Relaxed structures: amorphous Si18Ge5Te77

A learned potential made each cell by melting and quenching, and DFT then relaxed it at 0 K.

A cell of the glass, with its volume free (5 Ge, 18 Si and 77 Te atoms), relaxed in r2SCAN+rVV10:
100
Lattice="15.473 0 0 0 15.473 0 0 0 15.473" pbc="T T T"
Si 0.02 13.085 0.057
Te 7.444 2.002 0.26
Te 0.41 6.641 0.403
Te 10.022 11.081 0.386
Te 4.433 8.216 0.845
Si 5.044 2.046 0.962
Te 14.762 10.868 1.006
Te 4.043 4.36 1.292
Si 9.281 8.977 1.513
Te 1.351 14.14 1.932
Te 1.455 2.642 1.969
Te 10.605 15.368 2.089
Ge 8.661 1.602 2.526
Te 14.586 0.916 2.887
Te 7.636 5.19 2.853
Te 10.004 3.766 2.982
Te 11.016 7.788 2.963
Te 4.641 0.968 3.226
Te 0.567 7.745 3.228
Te 7.709 9.804 3.358
Te 14.696 5.044 3.647
Te 0.215 12.452 3.801
Te 11.186 11.873 3.969
Si 7.014 0.701 4.095
Te 2.372 10.657 4.052
Te 7.444 13.697 4.127
Si 9.948 14.054 4.119
Te 2.553 6.315 4.598
Te 4.595 8.192 4.57
Te 13.214 2.662 4.67
Si 9.243 8.304 4.688
Te 8.001 6.174 5.414
Ge 14.694 0.427 5.548
Te 3.853 12.56 5.451
Te 14.491 8.679 5.582
Si 14.035 6.24 5.78
Te 1.752 1.151 5.923
Te 6.553 1.94 6.237
Te 11.646 5.588 6.184
Te 10.719 15.165 6.268
Si 10.922 11.457 6.475
Te 10.194 9.063 6.914
Ge 4.864 8.657 7.167
Te 13.299 11.88 7.153
Te 6.095 10.999 7.283
Te 2.106 12.691 7.609
Te 0.038 5.436 7.726
Te 9.433 13.074 7.768
Te 8.715 1.525 7.999
Si 1.661 15.185 7.972
Te 6.47 6.805 8.164
Te 2.579 8.314 8.356
Te 3.894 4.336 8.495
Si 12.202 5.75 8.649
Te 14.705 15.155 8.833
Te 13.67 3.694 8.96
Te 13.778 7.653 9.272
Te 7.917 10.521 9.403
Te 3.306 0.474 9.728
Ge 13.049 11.427 9.713
Te 10.001 5.907 9.823
Si 3.514 6.462 9.831
Te 1.971 2.878 9.939
Te 6.464 14.268 9.95
Te 7.342 2.942 10.122
Te 0.135 11.078 10.218
Te 11.687 9.299 10.326
Te 5.703 7.195 10.832
Si 6.381 11.937 10.9
Te 4.011 11.21 11.025
Te 11.809 13.371 10.989
Te 11.615 2.396 11.067
Te 15.103 0.429 11.475
Te 1.746 6.042 11.574
Si 9.18 2.295 11.771
Si 11.057 4.772 11.832
Si 6.598 15.232 12.299
Te 5.39 1.986 12.408
Si 13.846 13.893 12.356
Si 15.193 11.988 12.495
Te 9.093 15.461 12.734
Te 12.994 6.094 12.773
Te 8.58 8.444 12.939
Te 2.279 8.594 12.936
Ge 4.923 9.691 13.072
Te 7.388 11.825 13.222
Te 9.227 4.186 13.464
Te 10.953 9.815 13.539
Te 1.753 12.963 13.639
Te 14.194 10.1 13.818
Te 3.504 4.895 13.979
Te 5.597 13.82 14.108
Te 3.683 0.973 14.585
Te 13.403 14.363 14.8
Te 0.315 2.62 14.916
Si 2.648 7.078 14.961
Te 3.315 10.563 15.202
Te 13.115 2.852 15.417
Te 12.311 5.494 15.36
Te 8.393 7.196 15.398

A cell of the glass, with its volume free (5 Ge, 18 Si and 77 Te atoms), relaxed in r2SCAN+rVV10:
100
Lattice="15.3003 0 0 0 15.3003 0 0 0 15.3003" pbc="T T T"
Te 2.909 10.251 0.374
Te 7.782 4.78 0.522
Ge 7.395 8.965 0.642
Te 8.836 0.626 0.703
Te 11.652 10.526 0.662
Te 12.572 14.965 0.753
Si 9.551 3.001 0.925
Te 13.713 3.828 0.948
Te 6.941 11.542 1.077
Si 14.002 10.279 1.56
Ge 3.102 14.064 1.607
Te 1.123 0.41 1.771
Te 5.494 4.184 2.036
Te 10.771 7.135 2.049
Te 5.41 15.15 2.092
Ge 4.704 10.781 2.205
Te 1.558 4.136 2.541
Te 14.246 7.917 2.55
Te 10.402 11.971 2.718
Si 12.431 13.502 2.822
Te 8.04 7.954 2.955
Te 3.07 6.63 3.138
Si 12.769 3.443 3.254
Te 14.517 12.098 3.26
Te 10.262 3.291 3.35
Te 3.409 12.512 3.676
Te 5.215 8.796 3.795
Te 1.05 8.072 4.438
Te 8.616 14.101 4.417
Te 13.958 1.598 4.533
Si 11.318 6.941 4.498
Te 13.405 5.47 4.691
Te 11.832 15.089 4.742
Te 5.966 4.227 4.771
Te 3.148 0.949 4.858
Te 7.314 1.609 4.939
Te 12.043 9.176 5.425
Te 9.232 6.057 5.633
Te 2.972 3.473 6.102
Si 5.301 0.625 6.161
Te 7.937 10.514 6.165
Si 7.923 13.029 6.53
Te 5.388 13.415 6.746
Si 10.111 9.517 7.028
Te 1.606 14.043 6.975
Te 2.959 8.239 7.246
Te 0.56 2.989 7.634
Te 11.957 4.311 7.747
Si 9.368 7.413 7.755
Te 10.44 2.012 7.998
Te 15.193 10.842 8.145
Te 3.549 5.793 8.342
Si 5.379 1.309 8.423
Te 6.757 3.433 8.488
Te 14.69 6.69 8.546
Te 6.928 7.56 8.478
Te 8.78 14.09 8.688
Te 11.149 10.851 8.882
Si 1.713 12.467 8.875
Si 1.177 4.996 9.009
Ge 1.006 8.66 8.99
Te 3.864 11.121 9.22
Te 13.026 14.435 9.232
Si 6.369 14.625 9.291
Te 10.873 6.251 9.406
Te 3.204 1.266 9.68
Si 11.771 1.234 10.003
Te 13.58 2.883 10.552
Te 10.012 9.234 10.79
Te 5.207 12.995 10.844
Si 7.157 4.044 10.916
Te 7.181 6.63 11.027
Te 1.382 13.341 11.244
Te 1.885 8.562 11.446
Si 14.344 14.245 11.375
Te 1.382 4.346 11.474
Te 6.865 0.391 11.685
Te 10.768 13.191 11.735
Si 4.571 1.45 11.825
Te 9.49 3.678 11.888
Te 10.255 0.938 12.056
Te 5.159 3.843 12.419
Si 0.61 6.565 12.392
Te 13.388 6.474 12.634
Ge 8.288 10.192 12.615
Te 14.364 1.139 12.651
Te 5.645 9.855 12.719
Te 13.149 9.225 12.807
Te 13.225 12.52 12.921
Te 8.792 12.595 13.567
Te 3.272 0.791 13.865
Te 9.369 8.526 14.307
Te 5.568 7.758 14.488
Te 15.236 10.008 14.569
Te 3.112 12.825 14.605
Te 11.346 3.989 14.724
Te 1.483 6.821 14.756
Te 6.068 1.101 15.037
Te 2.317 4.179 15.182
Te 15.033 14.095 15.188

A cell of the glass, with its volume free (5 Ge, 18 Si and 77 Te atoms), relaxed in r2SCAN+rVV10:
100
Lattice="15.4246 0 0 0 15.4246 0 0 0 15.4246" pbc="T T T"
Te 14.751 8.579 0.136
Te 13.128 12.083 0.351
Si 10.773 13.018 0.531
Si 4.337 0.005 0.715
Te 3.399 9.753 0.733
Te 1.451 5.474 0.796
Te 5.683 13.26 1.161
Te 13.785 14.812 1.235
Te 5.292 5.886 1.264
Te 5.3 2.107 1.694
Si 1.83 13.096 1.719
Si 8.846 7.264 1.879
Te 2.164 0.145 2.028
Si 3.793 11.875 2.087
Te 9.777 5.001 2.401
Te 14.086 3.05 2.588
Te 10.262 9.191 2.69
Si 9.798 12.912 2.701
Te 8.126 11.01 2.763
Te 6.595 7.647 2.977
Te 8.376 14.953 3.088
Ge 0.658 6.047 3.24
Te 10.604 1.166 3.253
Te 0.143 12.112 3.302
Te 13.515 5.844 3.476
Te 1.855 8.282 3.864
Te 11.643 12.465 4.328
Te 13.294 8.813 4.473
Te 4.144 11.347 4.529
Te 4.483 1.137 4.894
Te 14.542 1.584 4.899
Te 2.115 4.675 4.926
Te 6.749 2.738 5.139
Te 9.281 5.04 5.184
Si 1.769 11.971 5.219
Si 0.056 8.55 5.62
Ge 10.563 1.517 5.834
Te 11.627 3.895 6.071
Si 0.846 2.936 6.18
Te 5.234 7.425 6.266
Te 1.821 14.238 6.358
Te 9.199 8.63 6.58
Ge 10.627 13.176 6.672
Te 8.264 1.267 7.029
Te 0.679 10.576 6.988
Te 3.033 1.985 7.13
Te 7.956 12.294 7.286
Te 12.038 15.337 7.251
Te 12.382 7.456 7.389
Te 15.13 6.773 7.453
Si 7.284 7.456 7.789
Te 5.461 4.016 7.864
Te 4.532 11.312 8.164
Si 3.39 13.592 8.245
Si 9.501 10.442 8.342
Te 11.787 11.461 8.291
Te 8.021 5.114 8.438
Te 15.205 3.507 8.456
Te 3.635 7.667 8.508
Te 5.223 15.306 8.66
Te 11.49 5.44 9.131
Ge 7.149 13.742 9.483
Te 3.624 5.089 9.676
Te 6.436 8.706 9.841
Te 9.317 15.086 9.757
Te 0.999 1.376 9.955
Te 1.178 9.155 10.53
Te 2.193 13.363 10.481
Te 9.069 9.452 10.576
Si 4.151 11.729 10.674
Te 6.871 2.577 11.242
Te 14.829 11.132 11.338
Te 12.725 2.584 11.428
Te 6.42 12.374 11.618
Te 11.07 6.119 11.807
Te 12.667 9.53 11.838
Si 14.854 1.337 11.947
Te 9.909 13.258 11.951
Te 3.393 9.744 12.053
Te 13.987 14.42 12.402
Te 15.354 5.622 12.505
Te 9.22 2.232 12.585
Te 5.342 6.261 12.552
Si 12.988 4.747 12.681
Ge 5.621 2.367 13.522
Te 4.298 0.113 13.625
Te 8.664 15.082 13.715
Te 3.892 4.309 13.812
Te 0.541 1.808 14.172
Te 9.164 11.823 14.466
Si 15.24 14.831 14.545
Te 12.246 9.322 14.618
Si 6.193 7.226 14.747
Te 1.362 12.794 14.68
Te 8.722 7.15 14.761
Si 14.83 6.147 14.934
Te 5.846 9.74 14.853
Te 12.662 4.854 15.213
Te 11.181 0.021 15.259
Te 7.473 2.392 15.367

A cell of the glass, with its volume free (5 Ge, 18 Si and 77 Te atoms), relaxed in r2SCAN+rVV10:
100
Lattice="15.4106 0 0 0 15.4106 0 0 0 15.4106" pbc="T T T"
Te 12.651 12.659 0.092
Te 5.641 4.356 0.449
Te 4.103 11.462 0.569
Te 3.517 8.025 0.919
Te 9.132 4.133 0.988
Te 1.62 4.163 1.135
Ge 4.62 13.859 1.365
Te 14.371 1.906 1.545
Si 3.689 5.577 1.511
Te 9.238 11.11 1.561
Ge 8.042 1.813 1.79
Si 8.903 8.542 1.777
Te 2.318 14.973 1.859
Te 11.563 2.522 2.116
Te 10.983 7.455 2.591
Te 14.361 12.594 2.825
Te 5.693 2.103 2.864
Te 0.144 5.723 2.891
Te 12.617 9.867 2.885
Ge 4.717 8.32 3.242
Te 9.817 0.644 3.313
Te 1.52 11.211 3.357
Te 6.329 13.923 3.38
Te 6.714 11.182 3.498
Te 7.331 7.838 3.633
Si 1.933 13.635 3.958
Te 4.179 5.767 4.089
Te 2.152 2.534 4.719
Si 1.729 5.057 4.716
Te 14.342 8.766 4.675
Te 4.129 10.44 4.746
Te 12.193 4.257 4.767
Te 15.127 14.372 4.923
Te 9.423 4.473 5.1
Te 3.799 13.937 5.641
Te 6.318 2.657 5.761
Te 10.037 11.507 5.924
Si 3.89 2.776 6.529
Te 13.035 6.177 6.654
Te 9.676 6.717 6.897
Te 1.044 5.755 7.014
Te 9.266 0.613 7.174
Te 13.243 1.806 7.226
Te 12.055 13.044 7.247
Te 13.457 9.309 7.26
Te 6.757 9.699 7.281
Te 1.736 14.645 7.483
Te 3.626 4.975 7.774
Te 7.191 7.078 8.008
Si 8.958 10.724 8.013
Te 15.057 11.45 7.969
Te 1.883 9.866 8.387
Te 3.635 1.086 8.488
Te 11.218 3.07 8.64
Si 10.314 14.235 8.627
Te 5.847 14.418 8.667
Te 6.45 3.122 8.809
Si 7.545 0.883 9.002
Te 13.927 15.073 8.997
Te 12.676 5.332 9.337
Te 10.337 9.202 9.529
Te 8.365 12.748 9.51
Te 8.885 4.756 10.617
Te 4.556 10.096 10.572
Te 11.484 15.307 10.574
Si 2.066 10.365 10.847
Te 14.846 3.739 11.051
Te 14.152 7.911 11.225
Te 8.072 8.926 11.247
Te 8.555 0.568 11.294
Te 13.135 11.637 11.338
Te 1.62 12.795 11.374
Te 4.125 1.535 11.872
Te 3.652 4.25 11.899
Ge 7.681 3.031 12.319
Si 0.78 8.972 12.335
Si 14.952 5.844 12.48
Te 10.808 5.545 12.557
Si 15.071 12.259 12.84
Te 5.633 13.515 12.779
Te 5.313 9.269 13.103
Te 9.505 12.809 13.1
Te 5.702 5.499 13.244
Te 1.837 6.816 13.159
Te 0.388 2.208 13.259
Si 11.68 11.544 13.41
Si 8.972 9.217 13.609
Ge 9.777 3.467 13.785
Te 11.652 1.621 13.898
Te 11.431 9.092 13.976
Si 5.926 11.494 14.247
Te 14.454 14.292 14.183
Te 0.213 10.314 14.38
Te 3.548 1.171 14.537
Te 13.573 5.365 14.629
Si 8.269 11.213 14.58
Si 13.782 2.792 14.65
Si 5.473 15.009 14.835
Te 7.872 0.287 15.088
Te 7.898 7.502 15.116

A cell of the glass, with its volume free (5 Ge, 18 Si and 77 Te atoms), relaxed in r2SCAN+rVV10:
100
Lattice="15.3798 0 0 0 15.3798 0 0 0 15.3798" pbc="T T T"
Te 4.738 6.726 0.089
Te 0.02 0.564 0.276
Si 2.879 8.408 0.594
Te 7.275 3.206 0.68
Te 0.589 5.281 0.782
Te 0.38 12.787 1.114
Te 4.06 10.554 1.211
Te 10.553 8.065 1.404
Si 9.371 4.316 1.539
Ge 8.063 8.913 1.602
Te 11.56 3.021 1.685
Te 8.168 0.828 1.804
Te 10.502 13.606 1.804
Te 2.223 3.252 1.933
Te 6.274 7.083 2.364
Te 1.286 7.445 2.361
Te 5.774 15.129 2.764
Te 14.966 1.362 2.904
Te 2.601 13.957 3.119
Te 0.297 10.772 3.158
Si 2.745 11.454 3.214
Te 7.623 10.865 3.322
Te 11.849 10.505 3.549
Te 13.435 14.454 3.556
Si 9.824 12.028 3.709
Te 3.489 4.598 3.931
Te 9.205 4.935 3.983
Si 11.031 3.212 4.15
Te 14.14 5.815 4.546
Te 4.102 10.763 5.237
Te 10.127 1.167 5.315
Te 10.908 8.52 5.295
Te 6.085 14.953 5.502
Si 12.398 0.126 5.603
Si 12.706 3.998 5.586
Te 7.183 8.11 5.604
Te 6.597 2.292 5.987
Te 6.019 5.519 6.001
Te 9.369 12.928 6.016
Te 1.084 13.526 5.969
Te 1.92 4.067 6.114
Te 0.974 9.094 6.165
Te 14.068 1.939 6.302
Ge 12.96 7.25 6.402
Te 2.589 1.439 6.542
Si 2.153 11.333 6.747
Te 11.979 13.426 7.052
Te 11.586 5.298 7.468
Ge 4.776 2.016 7.876
Si 14.663 8.236 7.868
Si 7.686 8.872 7.985
Te 10.174 9.224 8.34
Te 4.059 7.911 8.418
Te 6.61 11.134 8.355
Te 14.838 13.51 8.353
Si 6.414 5.148 8.463
Te 8.345 3.616 8.878
Te 0.365 6.215 8.916
Te 5.15 15.13 9.121
Si 6.38 7.33 9.241
Te 2.579 11.66 9.216
Te 9.085 15.044 9.382
Te 4.362 4.059 9.482
Te 13.714 9.918 9.474
Si 4.57 10.107 9.491
Te 1.131 2.252 9.748
Ge 14.945 0.156 10.047
Te 12.689 1.434 10.083
Si 7.024 15.275 10.828
Te 9.652 9.119 11.122
Si 10.893 15.378 11.121
Te 8.541 4.742 11.437
Te 10.638 6.572 11.392
Si 0.039 6.729 11.372
Si 14.626 8.96 11.622
Te 11.675 13.028 11.627
Te 6.31 7.206 11.726
Te 6.642 12.989 11.883
Te 4.936 9.712 11.971
Te 0.381 14.333 12.243
Te 0.611 3.133 12.313
Te 3.924 13.38 12.255
Te 13.9 4.937 12.354
Te 7.055 1.672 12.628
Te 4.18 2.122 12.568
Te 2.257 6.618 12.575
Te 1.067 10.447 12.584
Te 10.113 1.348 13.059
Te 12.689 8.815 13.219
Ge 13.435 13.816 13.354
Si 1.407 8.457 14.09
Te 9.403 11.124 14.072
Te 7.26 9.525 14.601
Te 12.643 0.562 14.656
Te 3.596 13.734 14.942
Te 13.536 11.829 15.027
Te 3.842 1.191 15.062
Te 9.612 6.078 15.135
Te 14.518 8.074 15.3
Te 8.488 13.454 15.271

A cell of the glass, with its volume free (5 Ge, 18 Si and 77 Te atoms), relaxed in r2SCAN+rVV10:
100
Lattice="15.3592 0 0 0 15.3592 0 0 0 15.3592" pbc="T T T"
Te 4.174 9.22 0.008
Te 7.335 15.261 0.051
Te 12.96 2.552 0.333
Si 3.511 1.25 0.382
Te 2.947 3.693 0.568
Si 0.526 13.589 0.583
Te 7.39 10.757 0.705
Si 13.146 8.064 0.798
Si 12.709 0.077 0.923
Te 10.704 7.809 1.126
Te 4.414 13.192 1.393
Te 14.394 5.977 1.458
Si 0.705 7.867 1.545
Te 9.048 3.726 1.594
Te 1.994 11.972 1.861
Te 11.192 11.898 2.107
Si 11.228 2.609 2.205
Si 4.483 8.276 2.301
Te 14.478 9.679 2.346
Te 0.967 3.008 2.368
Te 6.493 6.729 2.376
Te 14.475 14.505 2.423
Te 10.717 0.138 2.465
Te 4.206 0.346 2.663
Te 2.518 6.837 2.93
Te 4.947 10.22 3.825
Te 9.12 11.868 3.861
Te 12.623 3.754 3.961
Te 4.424 3.635 4.093
Ge 2.316 2 4.473
Ge 7.548 7.731 4.55
Te 11.574 8.606 4.666
Te 7.834 1.091 4.8
Si 9.234 9.511 4.898
Te 8.976 5.68 5.346
Te 1.768 13.277 5.535
Si 6.113 2.739 5.715
Te 14.338 0.871 5.79
Te 5.982 12.953 5.816
Te 5.43 8.434 5.925
Te 12.703 12.548 5.943
Te 11.306 3.3 6.384
Te 0.493 3.92 6.43
Te 1.974 6.355 6.44
Si 12.291 10.186 6.518
Te 11.702 0.499 6.553
Si 7.339 4.425 6.789
Si 6.982 15.125 6.779
Si 3.76 12.715 7.024
Te 14.731 10.104 7.134
Te 8.563 9.932 7.314
Te 5.162 1.31 7.582
Te 3.056 10.383 7.633
Te 0.453 14.69 7.593
Te 5.708 5.84 8.082
Te 8.593 13.816 8.243
Si 10.877 9.587 8.275
Te 8.811 3.048 8.36
Te 2.08 2.862 8.494
Te 11.001 7.128 8.975
Te 1.826 6.985 9.072
Te 14.604 7.987 9.053
Te 3.638 14.028 9.169
Te 13.712 4.434 9.329
Te 5.139 10.197 9.476
Te 14.805 12.321 9.566
Te 10.35 15.353 9.753
Si 0.143 2.841 10.103
Te 14.013 0.759 10.196
Te 11.287 11.068 10.24
Ge 7.059 5.911 10.346
Ge 9.117 7.367 10.779
Si 4.374 12.205 10.811
Te 7.612 3.404 10.881
Te 0.65 10.331 11.138
Te 8.807 10.003 11.162
Te 3.74 3.079 11.406
Te 0.326 14.274 11.44
Te 4.751 0.398 11.988
Te 13.006 4.513 12.006
Te 5.129 6.524 12.026
Te 8.78 15.207 12.098
Te 1.114 3.274 12.401
Te 6.199 9.008 12.417
Te 6.101 12.979 12.398
Te 2.528 11.873 12.512
Te 15.022 6.197 12.936
Te 9.752 6.234 13.028
Te 10.481 1.619 13.513
Te 13.666 8.564 13.677
Ge 10.254 8.848 13.919
Te 6.53 3.455 14.105
Te 12.407 14.222 14.059
Si 5.406 1.161 14.317
Te 1.617 0.012 14.523
Te 14.349 12.221 14.455
Te 1.518 8.675 14.607
Te 7.758 8.24 14.71
Si 8.503 2.138 15.065
Te 9.622 11.962 15.067
